Relaxed surfaces of SbNi2Te2 (P63/mmc)

Miller indices refer to the conventional cell with roughly a = 3.9 Å, c = 15.6 Å. A slab's termination, or an adsorbate's site, needn't be the most stable one. Unless it was free, the lattice is the bulk crystal's, which may come from another functional.

A (0001) slab (4 Ni, 2 Sb and 4 Te atoms), relaxed in r2SCAN+rVV10:
10
Lattice="3.8895 0 0 -1.9448 3.3684 0 0 0 27.2719" pbc="T T F"
Te 1.945 1.123 7.119
Ni 0 0 8.353
Sb 0 2.246 9.641
Ni 0 0 10.969
Te 1.945 1.123 12.182
Te 0 2.246 15.089
Ni 0 0 16.303
Sb 1.945 1.123 17.631
Ni 0 0 18.919
Te 0 2.246 20.153
